Relaxed structures from a DFT study of HNMe2 adsorbed on bare NiSi(010), in the setting Pnma, whose b is the shortest axis

They can include metastable forms and reference structures, such as a clean host or a free molecule. Learned potentials proposed many of the starting structures, and made any amorphous part.

A slab (C2H7NNi40Si40), relaxed in r2SCAN+rVV10 with the first 32 atoms held:
90
Lattice="10.1792 0 0 0 11.0949 0 0 0 28" pbc="T T F"
Si 4.181 0.468 5
Si 9.271 0.468 5
Si 1.636 2.305 5
Si 6.726 2.305 5
Ni 5.048 3.819 5
Ni 10.138 3.819 5
Ni 2.503 4.502 5
Ni 7.593 4.502 5
Si 4.181 6.016 5
Si 9.271 6.016 5
Si 1.636 7.853 5
Si 6.726 7.853 5
Ni 5.048 9.367 5
Ni 10.138 9.367 5
Ni 2.503 10.049 5
Ni 7.593 10.049 5
Ni 2.586 1.046 6.674
Ni 7.676 1.046 6.674
Ni 0.041 1.728 6.674
Ni 5.131 1.728 6.674
Si 3.453 3.242 6.674
Si 8.543 3.242 6.674
Si 0.908 5.079 6.674
Si 5.998 5.079 6.674
Ni 2.586 6.593 6.674
Ni 7.676 6.593 6.674
Ni 0.041 7.276 6.674
Ni 5.131 7.276 6.674
Si 3.453 8.79 6.674
Si 8.543 8.79 6.674
Si 0.908 10.627 6.674
Si 5.998 10.627 6.674
Si 4.183 5.861 8.207
Si 9.268 5.852 8.199
Si 1.638 8.015 8.208
Si 6.721 8.002 8.203
Ni 2.474 4.415 8.345
Ni 7.558 4.406 8.343
Ni 5.014 9.458 8.342
Si 4.165 0.569 8.421
Si 9.247 0.568 8.412
Si 1.628 2.216 8.419
Si 6.714 2.204 8.434
Ni 5.029 3.73 8.37
Ni 10.117 3.726 8.379
Ni 10.11 9.477 8.393
Ni 2.485 10.144 8.371
Ni 7.571 10.139 8.385
Ni 7.671 6.592 9.649
Ni 0.046 7.248 9.638
Ni 2.589 6.615 9.652
Ni 5.131 7.253 9.655
Si 5.976 5.138 9.929
Si 0.897 5.152 9.92
Si 3.439 8.719 9.919
Si 8.51 8.682 9.901
Ni 2.547 1.11 10.237
Ni 5.085 1.685 10.235
Ni 10.173 1.698 10.204
Si 3.48 3.332 10.169
Si 8.547 3.323 10.167
Si 0.931 10.591 10.197
Si 6.004 10.569 10.155
Ni 7.63 1.103 10.276
Ni 2.468 4.956 11.546
Ni 5.022 8.947 11.526
Ni 10.083 8.947 11.489
Si 9.195 0.042 11.647
Si 1.591 2.783 11.634
Ni 4.971 4.175 11.619
Ni 10.056 4.177 11.595
Ni 7.552 4.937 11.555
Si 4.281 6.403 11.607
Si 9.366 6.4 11.599
Si 6.806 7.445 11.608
Si 1.713 7.48 11.592
Ni 2.436 9.7 11.598
Ni 7.503 9.674 11.569
Si 4.137 0.037 11.658
Si 6.672 2.746 11.675
H 9.534 1.775 13.303
N 9.462 0.761 13.447
H 1.385 0.579 13.483
H 7.393 0.9 13.85
C 0.531 0.295 14.098
H 0.492 10.303 14.176
C 8.285 0.467 14.303
H 8.169 10.479 14.367
H 0.618 0.747 15.088
H 8.443 0.887 15.297

A slab (C2H7NNi40Si40), relaxed in rev-vdW-DF2 with the first 32 atoms held:
90
Lattice="10.2708 0 0 0 11.1947 0 0 0 28.252" pbc="T T F"
Si 4.219 0.472 5.045
Si 9.354 0.472 5.045
Si 1.651 2.326 5.045
Si 6.787 2.326 5.045
Ni 5.093 3.853 5.045
Ni 10.229 3.853 5.045
Ni 2.526 4.543 5.045
Ni 7.661 4.543 5.045
Si 4.219 6.07 5.045
Si 9.354 6.07 5.045
Si 1.651 7.924 5.045
Si 6.787 7.924 5.045
Ni 5.093 9.451 5.045
Ni 10.229 9.451 5.045
Ni 2.526 10.139 5.045
Ni 7.661 10.139 5.045
Ni 2.609 1.055 6.734
Ni 7.745 1.055 6.734
Ni 0.041 1.744 6.734
Ni 5.177 1.744 6.734
Si 3.484 3.271 6.734
Si 8.62 3.271 6.734
Si 0.916 5.125 6.734
Si 6.052 5.125 6.734
Ni 2.609 6.652 6.734
Ni 7.745 6.652 6.734
Ni 0.041 7.341 6.734
Ni 5.177 7.341 6.734
Si 3.484 8.869 6.734
Si 8.62 8.869 6.734
Si 0.916 10.723 6.734
Si 6.052 10.723 6.734
Si 4.208 5.929 8.296
Si 9.339 5.943 8.292
Si 1.638 8.066 8.288
Si 6.776 8.058 8.294
Ni 5.073 3.771 8.437
Ni 7.628 4.458 8.411
Ni 5.065 9.533 8.415
Ni 10.196 9.542 8.414
Ni 2.502 10.222 8.445
Ni 7.64 10.218 8.435
Si 4.195 0.557 8.484
Si 9.328 0.57 8.501
Si 1.612 2.231 8.479
Si 6.755 2.232 8.486
Ni 10.205 3.776 8.452
Ni 2.498 4.438 8.462
Ni 2.612 6.685 9.77
Ni 7.743 6.681 9.783
Ni 0.036 7.338 9.777
Ni 5.178 7.314 9.781
Si 0.893 5.225 9.988
Si 6.05 5.185 10.004
Si 3.483 8.807 10.007
Si 8.608 8.821 10.014
Si 8.629 3.327 10.228
Si 0.926 10.646 10.241
Si 6.082 10.639 10.238
Ni 2.561 1.087 10.274
Ni 7.699 1.098 10.299
Ni 5.14 1.684 10.301
Ni 10.267 1.689 10.345
Si 3.511 3.303 10.267
Ni 2.474 4.919 11.593
Ni 7.636 4.915 11.63
Ni 5.062 9.048 11.647
Si 4.18 0.035 11.731
Si 1.572 2.728 11.741
Ni 5.037 4.168 11.684
Ni 10.144 4.204 11.661
Si 4.299 6.387 11.715
Si 9.431 6.431 11.734
Si 1.749 7.599 11.722
Si 6.888 7.59 11.73
Ni 10.188 9.064 11.659
Ni 2.455 9.82 11.69
Ni 7.59 9.818 11.708
Si 9.296 0.068 11.771
Si 6.746 2.716 11.767
H 1.958 0.959 13.381
N 1.85 1.976 13.556
H 3.958 2.222 13.594
H 10.05 1.744 13.953
C 3.088 2.47 14.218
H 3.018 3.562 14.317
C 0.659 2.211 14.416
H 0.495 3.295 14.496
H 3.191 2 15.207
H 0.832 1.78 15.414

A slab (C2H7NNi40Si40), relaxed in vdW-DF2 with the first 32 atoms held:
90
Lattice="10.5823 0 0 0 11.5342 0 0 0 29.1088" pbc="T T F"
Si 4.347 0.486 5.198
Si 9.638 0.486 5.198
Si 1.701 2.396 5.198
Si 6.992 2.396 5.198
Ni 5.248 3.97 5.198
Ni 10.54 3.97 5.198
Ni 2.602 4.68 5.198
Ni 7.894 4.68 5.198
Si 4.347 6.254 5.198
Si 9.638 6.254 5.198
Si 1.701 8.164 5.198
Si 6.992 8.164 5.198
Ni 5.248 9.738 5.198
Ni 10.54 9.738 5.198
Ni 2.602 10.447 5.198
Ni 7.894 10.447 5.198
Ni 2.688 1.087 6.938
Ni 7.98 1.087 6.938
Ni 0.043 1.796 6.938
Ni 5.334 1.796 6.938
Si 3.59 3.37 6.938
Si 8.881 3.37 6.938
Si 0.944 5.28 6.938
Si 6.236 5.28 6.938
Ni 2.688 6.854 6.938
Ni 7.98 6.854 6.938
Ni 0.043 7.564 6.938
Ni 5.334 7.564 6.938
Si 3.59 9.138 6.938
Si 8.881 9.138 6.938
Si 0.944 11.048 6.938
Si 6.236 11.048 6.938
Si 6.961 2.406 8.646
Ni 7.894 4.644 8.647
Si 4.311 6.213 8.634
Si 9.6 6.23 8.633
Si 1.664 8.201 8.631
Si 6.958 8.202 8.628
Si 4.304 0.476 8.655
Si 9.616 0.488 8.677
Si 1.656 2.39 8.668
Ni 5.253 3.984 8.65
Ni 10.544 3.988 8.676
Ni 2.606 4.624 8.71
Ni 5.248 9.773 8.658
Ni 10.543 9.783 8.662
Ni 2.603 10.431 8.673
Ni 7.9 10.432 8.658
Si 0.925 5.383 10.35
Ni 2.659 6.909 10.34
Ni 7.947 6.909 10.328
Ni 0.004 7.545 10.34
Ni 5.306 7.504 10.338
Ni 7.944 1.135 10.396
Ni 5.318 1.73 10.392
Si 3.646 3.308 10.428
Si 8.879 3.322 10.394
Si 6.265 5.326 10.366
Si 3.614 9.076 10.373
Si 8.891 9.102 10.378
Si 0.962 11.074 10.424
Si 6.269 11.069 10.403
Ni 2.644 1.145 10.458
Ni 0.004 1.728 10.497
Ni 2.566 4.716 11.829
Ni 5.249 4.027 11.92
Ni 10.471 4.084 11.874
Ni 7.879 4.685 11.911
Ni 5.245 9.691 11.908
Ni 10.508 9.728 11.94
Ni 2.585 10.377 11.92
Ni 7.846 10.363 11.946
Si 4.351 0.275 12.01
Si 9.56 0.309 12.077
Si 6.982 2.534 12.102
Si 1.627 2.617 12.055
Si 4.337 6.162 12.052
Si 9.601 6.221 12.096
Si 6.994 8.206 12.072
Si 1.69 8.252 12.063
H 1.904 0.893 13.905
N 1.816 1.912 14.005
H 3.935 2.128 14.129
H 10.311 1.73 14.403
C 3.055 2.421 14.697
H 3.002 3.508 14.743
C 0.599 2.211 14.844
H 0.446 3.29 14.86
H 3.11 2.001 15.703
H 0.754 1.84 15.859
